Relaxed structures from a DFT study of an O vacancy holding one H in amorphous In-Ga oxide (In:Ga = 1:5)

They can include metastable forms and reference structures, such as a clean host or a free molecule. Learned potentials proposed many of the starting structures, and made any amorphous part.

A periodic cell (Ga60HIn12O107, net moment 1 μB), relaxed in HSE06:
180
Lattice="13.0567 0 0 0 13.0567 0 0 0 13.0567" pbc="T T T"
O 5.057 10.579 0.088
O 12.561 10.266 0.171
O 10.03 0.249 0.342
O 12.653 2.377 0.363
Ga 9.631 5.249 0.371
In 1.117 11.559 0.435
Ga 11.773 0.729 0.508
O 1.84 0.493 0.616
O 6.066 5.548 0.561
In 6.999 10.191 0.571
Ga 6.372 1.347 0.79
O 4.652 0.439 0.915
Ga 12.181 4.069 0.852
O 12.822 7.435 0.913
O 9.859 8.687 0.948
Ga 2.325 4.044 1.179
O 3.33 5.537 1.202
Ga 9.423 11.853 1.367
O 0.637 4.799 1.548
Ga 2.972 8.753 1.519
Ga 3.11 1.069 1.778
O 10.67 4.428 1.838
O 8.671 6.174 1.835
In 11.663 9.259 1.821
O 2.275 10.381 1.803
O 4.531 7.868 1.87
Ga 6.822 5.526 2.219
O 7.802 11.954 2.174
O 3.065 2.797 2.302
Ga 0.491 6.56 2.342
Ga 8.828 7.959 2.325
O 7.279 8.986 2.257
O 10.773 11.207 2.378
O 6.702 1.532 2.568
O 2.022 7.562 2.596
O 0.364 11.835 2.749
O 7.681 4.013 2.871
Ga 3.4 6.354 2.88
Ga 5.778 8.314 3.153
O 5.179 4.556 3.341
Ga 1.201 10.32 3.334
Ga 11.827 12.535 3.252
O 12.964 8.982 3.412
O 2.704 0.362 3.476
In 9.56 4.478 3.542
Ga 7.132 12.975 3.483
O 6.622 6.725 3.622
O 10.097 8.213 3.596
O 12.636 1.286 3.689
Ga 6.318 3.039 3.71
O 2.345 4.97 3.66
O 5.496 12.209 3.82
O 12.964 6.223 4.053
Ga 3.48 3.54 4.155
O 4.928 9.373 4.339
Ga 4.284 0.388 4.447
Ga 1.277 1.142 4.419
O 4.769 2.129 4.461
O 4.074 7.001 4.472
O 9.78 2.627 4.584
O 2.291 10.212 4.731
O 10.8 12.907 4.734
Ga 0.871 4.582 4.787
O 1.828 2.821 4.92
Ga 5.375 5.738 4.91
Ga 11.46 1.961 4.967
O 12.181 3.844 5.024
O 7.744 0.582 5.096
Ga 12.931 7.838 5.051
Ga 10.023 8.821 5.292
Ga 5.139 10.919 5.279
O 9.607 5.41 5.421
Ga 3.335 8.588 5.385
O 6.934 3.316 5.501
Ga 8.398 2.215 5.726
O 9.217 10.41 5.709
O 4.332 4.4 5.76
O 1.567 7.857 5.807
O 11.787 9.164 5.786
O 1.028 0.07 5.934
O 4.16 12.511 5.981
O 6.749 11.002 6.143
Ga 10.066 12.003 6.129
Ga 11.303 4.999 6.229
O 6.462 6.31 6.315
In 2.279 11.46 6.434
O 1.596 4.969 6.529
O 8.8 7.983 6.492
Ga 8.307 6.163 6.569
O 12.084 6.637 6.594
O 3.904 10.003 6.563
Ga 5.267 3.089 6.703
O 11.533 1.45 6.763
Ga 7.844 9.663 6.961
In 6.934 12.862 6.968
Ga 2.019 6.673 7.128
O 3.735 7.336 7.119
O 3.598 2.331 7.27
Ga 0.102 0.756 7.381
Ga 12.146 10.051 7.405
O 8.945 12.804 7.413
O 6.066 1.554 7.513
O 8.884 2.476 7.526
Ga 2.245 3.507 7.46
Ga 5.51 7.293 7.571
O 0.855 10.373 7.586
O 11.143 11.561 7.604
O 6.253 8.953 7.683
O 11.286 4.21 7.828
O 0.809 2.434 7.855
Ga 10.707 2.543 8.104
O 8.322 5.169 8.131
O 5.85 4.029 8.313
Ga 12.142 7.019 8.427
O 2.992 12.14 8.389
In 4.232 0.734 8.461
Ga 7.593 3.397 8.535
O 11.414 8.747 8.539
In 4.626 10.206 8.451
O 8.816 10.207 8.546
O 5.692 12.092 8.57
O 0.948 6.72 8.685
Ga 9.489 11.915 8.94
O 0.336 12.952 8.959
O 2.537 4.249 9.248
O 5.677 6.872 9.333
Ga 9.765 8.892 9.421
In 1.545 11.098 9.464
O 11.629 1.817 9.574
Ga 0.238 2.613 9.585
O 10.982 6.383 9.695
O 3.055 9.678 9.72
Ga 5.495 5.105 9.77
O 8.272 7.852 9.786
Ga 1.434 5.535 10.035
In 8.813 5.878 10.049
O 4.456 1.97 10.201
O 7.491 2.429 10.184
O 9.805 3.967 10.249
O 0.004 4.335 10.249
Ga 6.394 11.688 10.24
O 8.038 12.363 10.2
O 5.801 9.955 10.311
Ga 12.188 12.822 10.343
O 12.87 11.016 10.539
O 10.422 12.393 10.47
O 1.59 1.957 10.638
Ga 6.544 8.203 10.645
Ga 11.378 4.864 10.666
Ga 3.17 3.183 10.825
O 7.014 5.045 10.824
Ga 6.062 1.589 11.133
O 4.353 4.671 11.146
O 0 8.14 11.103
O 10.355 9.28 11.145
O 5.354 12.815 11.269
Ga 8.966 2.743 11.357
H 9.883 1.516 11.481
Ga 12.164 9.642 11.493
In 3.829 9.521 11.612
O 1.911 6.067 11.699
O 5.003 7.812 11.668
Ga 8.949 12.759 11.814
O 12.833 0.235 12.074
O 9.304 6.486 12.079
O 2.735 11.431 12.069
O 7.499 8.728 12.214
Ga 9.269 8.303 12.297
Ga 1.121 1.695 12.418
O 7.464 0.822 12.451
Ga 6.734 4.317 12.488
O 11.329 4.859 12.501
In 4.101 6.26 12.546
Ga 0.912 7.459 12.463
O 2.397 3.121 12.645
O 5.801 2.712 12.684
Ga 4.307 12.204 12.683
O 8.509 3.81 12.846
O 2.539 8.351 12.847
O 8.673 11.184 12.855

A periodic cell (Ga60HIn12O107, charge -1), relaxed in r2SCAN:
180
Lattice="13.0567 0 0 0 13.0567 0 0 0 13.0567" pbc="T T T"
Ga 11.284 0.868 0.067
O 12.446 10.239 0.179
O 4.931 10.5 0.162
O 12.533 2.352 0.258
Ga 9.613 5.265 0.375
In 7.016 10.3 0.43
O 1.734 0.404 0.57
O 6.049 5.608 0.554
Ga 12.137 4.033 0.791
O 12.705 7.417 0.843
O 4.623 0.445 0.892
Ga 6.288 1.437 0.865
O 9.786 8.795 0.911
Ga 2.283 3.998 1.183
O 3.326 5.469 1.212
O 0.589 4.766 1.514
Ga 2.801 8.851 1.492
Ga 3.021 0.989 1.729
O 1.997 10.48 1.689
Ga 9.827 12.14 1.696
O 10.674 4.498 1.827
O 8.66 6.237 1.819
O 4.375 7.926 1.812
In 11.626 9.24 1.848
O 10.945 0.614 1.864
O 7.212 9.055 2.145
Ga 6.83 5.551 2.2
Ga 0.399 6.531 2.247
O 8.106 12.131 2.203
O 3.006 2.726 2.293
Ga 8.761 8.042 2.28
O 1.925 7.529 2.501
O 6.709 1.589 2.615
O 10.999 11.117 2.629
Ga 3.32 6.366 2.838
O 7.7 4.085 2.933
Ga 5.717 8.358 3.005
O 5.153 4.54 3.329
Ga 11.838 12.777 3.305
O 2.825 0.295 3.441
O 13.002 9.026 3.4
Ga 1.131 10.469 3.358
O 10.058 8.243 3.55
O 0.477 12.152 3.509
Ga 7.285 13.046 3.499
In 9.603 4.585 3.572
O 2.289 4.908 3.633
O 6.545 6.779 3.555
O 12.701 1.476 3.805
Ga 6.337 3.087 3.762
O 5.661 12.21 3.771
O 12.899 6.252 3.989
Ga 3.471 3.491 4.126
O 4.953 9.358 4.287
Ga 4.405 0.369 4.389
Ga 1.273 0.85 4.388
O 3.998 6.976 4.432
O 4.804 2.13 4.488
O 10.607 0.09 4.646
O 9.769 2.773 4.654
Ga 0.793 4.663 4.734
O 2.319 10.122 4.668
Ga 5.332 5.749 4.882
Ga 11.434 2.036 5.002
O 1.898 2.674 4.995
Ga 12.992 7.862 4.984
O 7.778 0.67 5.146
O 12.159 3.914 5.084
Ga 5.219 10.889 5.222
Ga 10.053 8.859 5.254
Ga 3.323 8.548 5.356
O 9.642 5.481 5.478
O 6.927 3.387 5.559
Ga 8.41 2.314 5.782
O 4.309 4.394 5.75
O 1.584 7.757 5.798
O 11.823 9.094 5.762
O 9.351 10.467 5.777
O 4.248 12.448 5.913
O 1.198 0.026 6.045
O 6.825 10.996 6.103
Ga 10.174 12.111 6.071
O 6.453 6.317 6.278
Ga 11.303 5.012 6.361
O 8.798 8.023 6.447
In 2.359 11.379 6.403
O 1.53 4.868 6.484
O 3.969 9.932 6.523
Ga 8.296 6.194 6.571
Ga 5.26 3.106 6.736
O 12.117 6.624 6.685
O 11.456 1.415 6.77
Ga 2.062 3.105 6.884
Ga 7.872 9.667 6.942
O 11.732 11.792 7.023
In 7.018 12.872 6.951
Ga 2.026 6.544 7.131
O 3.736 7.246 7.096
Ga 12.954 0.38 7.319
O 3.624 2.296 7.293
Ga 12.27 10.064 7.298
O 6.087 1.542 7.528
O 9.06 12.764 7.476
O 8.867 2.443 7.603
Ga 5.502 7.286 7.554
O 0.992 10.218 7.61
O 6.282 8.935 7.68
O 0.739 2.21 7.752
O 11.28 4.134 7.926
O 8.337 5.169 8.122
Ga 10.711 2.45 8.155
O 5.867 3.993 8.36
In 4.671 10.207 8.43
O 3.183 12.01 8.387
In 4.279 0.712 8.463
Ga 12.204 7.089 8.498
O 11.451 8.846 8.527
O 8.778 10.229 8.535
Ga 7.621 3.398 8.631
O 5.852 12.081 8.577
O 0.991 6.662 8.719
O 0.477 12.805 8.948
Ga 9.377 11.922 9.068
O 5.696 6.854 9.32
O 2.554 4.165 9.377
Ga 9.777 8.944 9.398
Ga 0.341 2.518 9.489
In 1.673 11.023 9.467
O 11.679 1.661 9.591
O 11.005 6.341 9.693
O 8.302 7.846 9.723
O 3.12 9.523 9.671
Ga 5.449 5.095 9.781
In 8.849 5.871 10.03
O 10.878 11.721 9.959
Ga 1.446 5.431 10.06
O 4.463 1.92 10.241
O 0.007 4.205 10.246
Ga 6.472 11.646 10.241
O 7.56 2.309 10.261
O 9.772 3.845 10.264
O 5.826 9.94 10.318
Ga 12.265 12.799 10.262
O 8.156 12.3 10.437
Ga 11.38 4.752 10.591
Ga 6.555 8.167 10.606
O 1.582 1.819 10.651
Ga 3.146 3.139 10.841
O 7.043 4.966 10.755
O 0.226 11.039 10.923
O 12.938 8.164 11.021
O 10.298 9.298 11.145
Ga 6.053 1.597 11.172
O 4.421 4.639 11.241
O 5.512 12.798 11.333
Ga 8.943 2.72 11.51
Ga 12.094 9.709 11.464
In 3.854 9.49 11.59
O 1.846 6.079 11.728
O 5.013 7.772 11.66
O 2.849 11.498 11.849
O 12.67 0.233 12.032
H 10.137 1.774 12.067
O 9.261 6.466 12.064
O 7.505 8.72 12.155
Ga 9.261 8.267 12.284
Ga 8.269 12.298 12.348
Ga 1.013 1.673 12.419
O 11.274 4.832 12.443
Ga 0.815 7.496 12.386
Ga 6.649 4.367 12.456
O 7.531 0.949 12.633
O 2.334 3.082 12.645
In 4.027 6.28 12.561
O 5.747 2.739 12.698
Ga 4.358 12.17 12.674
O 2.42 8.438 12.795
O 8.428 3.851 12.908
O 10.02 12.418 12.904
In 1.046 11.501 12.981

A periodic cell (Ga60HIn12O107, charge -1), relaxed in HSE06:
180
Lattice="13.0567 0 0 0 13.0567 0 0 0 13.0567" pbc="T T T"
Ga 11.288 0.863 0.078
O 4.951 10.496 0.147
O 12.465 10.257 0.175
O 12.521 2.355 0.263
Ga 9.606 5.272 0.382
In 7.02 10.284 0.42
O 1.724 0.409 0.56
O 6.041 5.587 0.557
Ga 12.123 4.029 0.811
O 12.724 7.431 0.84
O 4.617 0.448 0.893
Ga 6.282 1.434 0.869
O 9.806 8.782 0.908
Ga 2.28 4.009 1.177
O 3.314 5.487 1.199
O 0.582 4.768 1.509
Ga 2.797 8.849 1.491
Ga 3.01 0.999 1.716
O 2.002 10.477 1.695
Ga 9.827 12.154 1.708
O 10.662 4.508 1.843
O 8.643 6.248 1.803
O 4.368 7.937 1.829
In 11.638 9.257 1.831
O 10.957 0.612 1.873
O 7.213 9.051 2.136
Ga 6.83 5.559 2.2
Ga 0.403 6.532 2.237
O 8.116 12.149 2.22
O 2.998 2.733 2.278
Ga 8.768 8.047 2.272
O 1.924 7.528 2.497
O 6.714 1.598 2.614
O 11.005 11.12 2.614
Ga 3.32 6.371 2.835
O 7.692 4.098 2.947
Ga 5.719 8.367 3.006
O 5.148 4.539 3.332
Ga 11.841 12.77 3.314
O 2.818 0.304 3.424
O 12.998 9.04 3.39
Ga 1.14 10.473 3.358
Ga 7.286 0.001 3.506
O 0.476 12.147 3.517
In 9.592 4.553 3.581
O 2.289 4.905 3.627
O 6.524 6.779 3.55
O 10.042 8.251 3.553
O 12.704 1.466 3.816
Ga 6.326 3.089 3.765
O 5.67 12.217 3.778
O 12.91 6.264 3.982
Ga 3.47 3.487 4.12
O 4.956 9.358 4.292
Ga 4.395 0.361 4.372
Ga 1.275 0.842 4.39
O 3.987 6.974 4.437
O 4.793 2.12 4.462
O 10.615 0.076 4.655
O 9.772 2.766 4.676
Ga 0.793 4.682 4.731
O 2.312 10.113 4.677
Ga 5.321 5.749 4.882
Ga 11.439 2.032 5.003
O 1.909 2.662 4.991
Ga 13 7.877 4.965
O 12.165 3.917 5.074
O 7.791 0.655 5.158
Ga 5.215 10.888 5.22
Ga 10.045 8.861 5.253
Ga 3.32 8.547 5.362
O 9.629 5.472 5.468
O 6.922 3.359 5.558
O 4.324 4.378 5.745
Ga 8.405 2.298 5.793
O 1.578 7.758 5.803
O 11.817 9.078 5.762
O 9.343 10.463 5.781
O 4.217 12.423 5.875
O 1.197 0.016 6.043
O 6.812 10.99 6.119
Ga 10.171 12.103 6.078
Ga 11.295 5.008 6.346
O 6.448 6.313 6.279
O 8.788 8.021 6.44
In 2.358 11.372 6.401
O 1.543 4.867 6.471
O 3.965 9.925 6.53
Ga 8.292 6.196 6.566
Ga 5.266 3.098 6.744
O 12.109 6.61 6.684
O 11.468 1.408 6.765
Ga 2.06 3.096 6.867
Ga 7.868 9.661 6.948
O 11.727 11.779 7.024
In 7.022 12.856 6.958
Ga 2.02 6.542 7.128
O 3.733 7.234 7.101
Ga 12.96 0.375 7.316
O 3.621 2.315 7.314
Ga 12.269 10.055 7.291
O 6.047 1.497 7.494
O 9.055 12.752 7.486
O 8.867 2.44 7.612
Ga 5.497 7.284 7.557
O 0.987 10.232 7.609
O 6.275 8.931 7.686
O 0.741 2.214 7.75
O 11.261 4.126 7.902
Ga 10.722 2.442 8.141
O 8.344 5.189 8.13
O 5.898 3.966 8.369
In 4.674 10.215 8.426
O 3.178 12.025 8.375
In 4.269 0.718 8.46
Ga 12.196 7.073 8.487
O 11.451 8.833 8.516
O 8.793 10.22 8.532
O 5.848 12.07 8.584
Ga 7.664 3.426 8.655
O 0.984 6.65 8.712
O 0.47 12.808 8.945
Ga 9.374 11.912 9.079
O 5.708 6.841 9.318
O 2.533 4.157 9.399
Ga 9.79 8.944 9.402
Ga 0.344 2.536 9.483
In 1.67 11.035 9.452
O 11.684 1.673 9.581
O 11.009 6.336 9.696
O 8.312 7.852 9.738
O 3.132 9.566 9.678
Ga 5.473 5.084 9.777
In 8.856 5.886 10.037
O 10.88 11.741 9.962
Ga 1.438 5.434 10.065
O 4.459 1.907 10.244
O 13.05 4.218 10.243
Ga 6.465 11.64 10.247
O 7.566 2.315 10.272
O 9.765 3.866 10.274
O 5.829 9.933 10.317
Ga 12.264 12.818 10.26
O 8.152 12.273 10.448
Ga 11.374 4.761 10.614
Ga 6.553 8.168 10.609
O 1.565 1.828 10.657
Ga 3.141 3.129 10.84
O 7.058 4.964 10.761
O 0.245 11.054 10.923
O 12.947 8.184 11.028
O 10.315 9.299 11.144
Ga 6.054 1.596 11.173
O 4.43 4.635 11.224
O 5.518 12.798 11.338
Ga 8.947 2.732 11.512
Ga 12.109 9.728 11.463
In 3.857 9.49 11.591
O 1.857 6.103 11.716
O 5.002 7.767 11.654
O 2.866 11.494 11.875
O 12.658 0.248 12.027
H 10.128 1.769 12.056
O 9.282 6.471 12.063
O 7.512 8.707 12.157
Ga 9.273 8.27 12.279
Ga 1 1.68 12.419
Ga 0.828 7.514 12.382
Ga 8.266 12.301 12.359
Ga 6.657 4.36 12.458
O 11.267 4.825 12.462
In 4.035 6.258 12.541
O 7.517 0.939 12.643
O 2.325 3.089 12.641
O 5.759 2.734 12.694
Ga 4.376 12.166 12.682
O 2.417 8.468 12.793
O 8.431 3.855 12.912
O 10.009 12.438 12.92
In 1.068 11.499 12.978

A periodic cell (Ga60HIn12O107, charge +1), relaxed in r2SCAN:
180
Lattice="13.0567 0 0 0 13.0567 0 0 0 13.0567" pbc="T T T"
O 12.494 10.054 0.129
O 5.16 10.582 0.111
Ga 11.527 0.806 0.293
O 12.566 2.359 0.388
Ga 9.662 5.282 0.431
O 1.667 0.449 0.504
In 7.145 10.358 0.612
O 6.04 5.385 0.651
Ga 12.176 4.043 0.91
O 12.771 7.332 0.866
O 9.813 8.655 0.936
H 12.416 12.534 0.944
O 4.466 0.339 0.964
Ga 5.24 2.01 1.235
O 3.381 5.497 1.22
Ga 2.402 3.987 1.25
O 0.679 4.7 1.58
Ga 2.779 8.873 1.555
Ga 9.47 12.024 1.627
O 1.968 10.51 1.716
O 10.439 0.543 1.807
Ga 2.853 0.809 1.773
O 8.609 6.167 1.811
In 11.615 9.208 1.837
O 10.709 4.527 1.91
O 4.386 7.975 1.864
O 3.536 2.591 1.958
O 7.272 9.008 2.219
O 7.721 11.969 2.176
Ga 6.841 5.497 2.296
Ga 0.446 6.483 2.295
Ga 8.789 7.941 2.319
O 10.755 11.063 2.518
O 6.4 1.683 2.609
O 1.943 7.529 2.555
Ga 3.353 6.377 2.857
O 7.704 4.039 3.051
Ga 5.736 8.369 3.054
Ga 11.633 12.687 3.144
Ga 6.939 0.017 3.377
O 12.97 9.026 3.401
Ga 1.075 10.498 3.374
O 2.673 0.345 3.514
O 5.158 4.526 3.478
O 2.37 4.821 3.546
O 0.293 12.128 3.533
O 12.498 1.445 3.617
In 9.634 4.481 3.64
O 6.529 6.771 3.605
O 10.081 8.061 3.589
O 5.355 12.235 3.811
Ga 6.328 3.085 3.906
O 12.972 6.179 4.027
Ga 1.058 0.894 4.326
Ga 3.461 3.565 4.41
O 4.95 9.34 4.355
Ga 4.21 0.448 4.547
O 3.954 6.964 4.487
O 2.33 10.238 4.65
O 4.726 2.176 4.688
O 9.695 2.648 4.689
Ga 0.809 4.452 4.71
O 10.614 13.021 4.68
O 1.751 2.707 4.77
O 7.516 0.681 5.032
Ga 11.355 1.92 4.971
O 12.089 3.851 5.027
Ga 5.325 5.799 4.951
Ga 12.94 7.83 4.972
Ga 3.311 8.603 5.348
Ga 9.978 8.696 5.279
Ga 5.111 10.919 5.257
O 9.61 5.407 5.521
O 9.138 10.301 5.598
O 6.918 3.376 5.687
O 11.741 9.08 5.741
Ga 8.345 2.184 5.808
O 1.548 7.879 5.774
O 4.28 4.471 5.92
Ga 9.982 11.916 5.937
O 1.133 0.105 6.008
O 4.226 12.585 6.109
O 6.701 10.984 6.16
Ga 11.315 4.988 6.305
O 1.577 4.929 6.448
O 6.425 6.292 6.367
In 2.244 11.415 6.427
O 8.77 7.912 6.539
O 3.891 10.013 6.542
Ga 8.265 6.078 6.644
O 12.103 6.617 6.629
O 11.545 1.432 6.768
Ga 5.259 3.121 6.805
Ga 7.792 9.6 6.911
In 6.849 12.868 6.936
Ga 1.989 6.649 7.058
O 3.701 7.332 7.116
O 3.588 2.333 7.32
Ga 12.135 9.986 7.314
O 8.894 12.735 7.255
Ga 0.138 0.796 7.366
O 11.101 11.488 7.409
Ga 2.251 3.55 7.493
O 8.874 2.363 7.617
Ga 5.455 7.275 7.623
O 0.847 10.254 7.575
O 6.151 1.612 7.672
O 6.222 8.929 7.715
O 0.806 2.476 7.868
O 11.311 4.173 7.908
Ga 10.695 2.506 8.092
O 8.273 5.025 8.181
In 4.168 0.671 8.415
Ga 12.151 7.022 8.449
O 3.024 12.002 8.416
O 5.803 3.958 8.473
O 8.789 10.124 8.479
In 4.621 10.216 8.457
Ga 7.509 3.193 8.605
O 0.96 6.721 8.65
O 11.431 8.76 8.561
Ga 9.586 11.794 8.681
O 5.699 12.143 8.654
O 0.364 12.785 8.817
O 2.561 4.308 9.251
O 5.648 6.867 9.396
Ga 9.738 8.82 9.381
O 11.656 1.748 9.538
In 1.571 10.937 9.458
Ga 0.19 2.727 9.569
O 10.925 6.379 9.69
O 3.095 9.519 9.724
O 8.251 7.786 9.804
Ga 5.484 5.112 9.855
Ga 1.467 5.614 10.039
In 8.796 5.783 10.049
O 8.198 12.306 10.108
Ga 6.518 11.695 10.246
O 10.655 12.064 10.198
Ga 12.257 12.951 10.179
O 4.338 1.849 10.27
O 9.903 3.846 10.348
O 0.018 4.417 10.29
O 5.818 9.998 10.324
O 7.575 2.264 10.369
O 1.547 2.015 10.592
Ga 11.39 4.929 10.74
Ga 6.581 8.254 10.668
Ga 3.098 3.195 10.825
O 7.029 4.944 10.873
O 0.103 11.048 10.879
O 13.026 8.028 11.016
Ga 5.956 1.637 11.095
O 10.339 9.275 11.096
O 4.36 4.594 11.224
Ga 12.157 9.557 11.428
Ga 9.121 2.656 11.497
Ga 9.368 12.473 11.501
O 5.811 12.868 11.536
In 3.888 9.506 11.641
O 1.98 6.123 11.7
O 12.726 0.435 11.848
O 5.115 7.813 11.779
O 2.882 11.471 11.947
O 9.91 1.096 12.125
O 9.246 6.455 12.083
O 7.601 8.976 12.146
Ga 9.283 8.279 12.277
Ga 1.012 1.76 12.38
Ga 0.894 7.477 12.454
O 2.315 3.149 12.649
Ga 6.85 4.275 12.559
O 11.351 4.91 12.566
In 4.098 6.262 12.559
O 5.975 2.583 12.72
Ga 4.428 12.18 12.665
O 2.475 8.447 12.847
O 8.604 3.76 12.929
In 0.932 11.543 13.015
O 8.947 11.486 12.968

A periodic cell (Ga60HIn12O107, charge +1), relaxed in HSE06:
180
Lattice="13.0567 0 0 0 13.0567 0 0 0 13.0567" pbc="T T T"
O 12.533 10.032 0.144
O 5.197 10.589 0.094
Ga 11.542 0.815 0.281
O 12.593 2.351 0.446
O 1.676 0.445 0.455
Ga 9.662 5.279 0.452
O 6.045 5.375 0.649
In 7.156 10.364 0.63
Ga 12.175 4.032 0.943
O 12.797 7.32 0.866
H 12.429 12.495 0.862
O 4.469 0.339 0.953
O 9.828 8.653 0.953
Ga 5.253 2.002 1.22
Ga 2.406 3.995 1.215
O 3.375 5.508 1.208
O 0.686 4.693 1.593
Ga 2.79 8.851 1.563
Ga 9.487 12.022 1.618
Ga 2.849 0.831 1.728
O 1.98 10.486 1.733
O 10.478 0.523 1.797
O 8.596 6.175 1.81
In 11.624 9.21 1.836
O 3.541 2.597 1.886
O 10.706 4.534 1.936
O 4.393 7.964 1.874
O 7.273 9.018 2.228
O 7.742 11.984 2.167
Ga 6.829 5.501 2.305
Ga 0.464 6.478 2.299
Ga 8.784 7.943 2.324
O 10.767 11.058 2.506
O 6.41 1.694 2.598
O 1.958 7.516 2.568
Ga 3.367 6.361 2.868
O 7.696 4.047 3.064
Ga 5.735 8.376 3.06
Ga 11.636 12.675 3.155
Ga 6.953 0.027 3.368
O 12.963 9.016 3.4
Ga 1.069 10.487 3.375
O 2.654 0.377 3.465
O 5.173 4.554 3.473
O 0.294 12.118 3.509
O 12.498 1.434 3.629
O 2.385 4.817 3.567
O 6.533 6.785 3.608
O 10.061 8.072 3.601
In 9.615 4.458 3.651
O 5.374 12.25 3.791
Ga 6.304 3.09 3.901
O 12.986 6.18 4.031
Ga 1.061 0.897 4.323
O 4.907 9.36 4.322
Ga 4.194 0.437 4.493
Ga 3.442 3.565 4.463
O 3.964 6.967 4.499
O 4.695 2.168 4.631
O 9.692 2.65 4.719
Ga 0.807 4.457 4.717
O 2.295 10.217 4.668
O 10.617 13.012 4.682
O 1.735 2.711 4.784
O 7.548 0.654 5.027
Ga 11.353 1.921 4.965
O 12.088 3.855 5.03
Ga 5.332 5.8 4.959
Ga 12.943 7.827 4.977
Ga 5.074 10.921 5.238
Ga 3.296 8.6 5.345
Ga 9.974 8.724 5.275
O 9.598 5.406 5.517
O 9.129 10.319 5.606
O 6.9 3.334 5.681
O 11.739 9.072 5.748
Ga 8.328 2.166 5.817
O 1.544 7.868 5.791
O 4.321 4.453 5.926
Ga 9.974 11.927 5.946
O 1.112 0.093 5.995
O 4.137 12.518 6.013
O 6.672 10.96 6.138
Ga 11.304 4.989 6.298
O 6.435 6.285 6.378
In 2.23 11.403 6.424
O 1.591 4.928 6.45
O 8.763 7.934 6.526
Ga 8.276 6.113 6.636
O 12.092 6.61 6.639
O 3.874 9.983 6.55
O 11.545 1.424 6.755
Ga 5.276 3.092 6.83
Ga 7.778 9.6 6.91
In 6.847 12.827 6.915
Ga 1.989 6.644 7.075
O 3.702 7.297 7.144
O 3.568 2.358 7.333
Ga 12.122 9.983 7.32
O 8.884 12.748 7.26
Ga 0.14 0.796 7.356
O 11.079 11.477 7.415
Ga 2.227 3.55 7.509
O 6.007 1.489 7.573
O 8.853 2.388 7.63
Ga 5.455 7.267 7.633
O 0.826 10.277 7.592
O 6.216 8.921 7.72
O 0.781 2.479 7.868
O 11.277 4.169 7.891
Ga 10.698 2.494 8.063
O 8.325 5.115 8.216
In 4.16 0.671 8.396
In 4.615 10.204 8.449
O 3.004 12.03 8.395
O 5.89 3.903 8.486
Ga 12.141 7.012 8.456
O 8.781 10.133 8.476
O 11.412 8.748 8.557
O 5.689 12.093 8.637
Ga 7.655 3.351 8.689
O 0.945 6.701 8.657
Ga 9.569 11.805 8.685
O 0.343 12.799 8.816
O 2.547 4.305 9.261
O 5.682 6.839 9.394
Ga 9.739 8.86 9.399
O 11.635 1.757 9.517
In 1.565 10.97 9.455
Ga 0.184 2.703 9.576
O 10.952 6.363 9.723
O 3.096 9.574 9.735
Ga 5.516 5.09 9.846
O 8.266 7.822 9.845
Ga 1.452 5.601 10.049
In 8.828 5.843 10.103
O 8.186 12.294 10.115
O 4.348 1.856 10.25
Ga 6.503 11.688 10.232
O 10.638 12.078 10.198
Ga 12.239 12.96 10.176
O 0.011 4.393 10.297
O 5.819 9.988 10.331
O 7.596 2.276 10.372
O 9.872 3.86 10.363
O 1.555 2.006 10.579
Ga 6.584 8.269 10.696
Ga 3.101 3.187 10.806
Ga 11.389 4.898 10.756
O 7.064 4.926 10.864
O 0.118 11.088 10.903
O 13.054 8.068 11.02
Ga 5.964 1.647 11.07
O 10.359 9.287 11.111
O 4.376 4.593 11.202
Ga 12.178 9.582 11.44
Ga 9.117 2.659 11.519
Ga 9.354 12.482 11.504
O 5.801 12.878 11.506
In 3.89 9.506 11.643
O 1.982 6.137 11.692
O 12.677 0.536 11.807
O 5.098 7.804 11.763
O 2.903 11.451 11.983
O 9.889 1.098 12.14
O 9.28 6.473 12.112
O 7.605 8.967 12.181
Ga 9.297 8.298 12.294
Ga 1.005 1.769 12.365
In 4.1 6.246 12.542
Ga 0.906 7.493 12.453
O 2.294 3.174 12.613
Ga 6.854 4.27 12.558
O 11.337 4.858 12.582
O 5.986 2.578 12.704
Ga 4.452 12.178 12.662
O 8.603 3.767 12.943
O 2.485 8.455 12.852
In 0.972 11.514 13.049
O 8.949 11.486 12.967
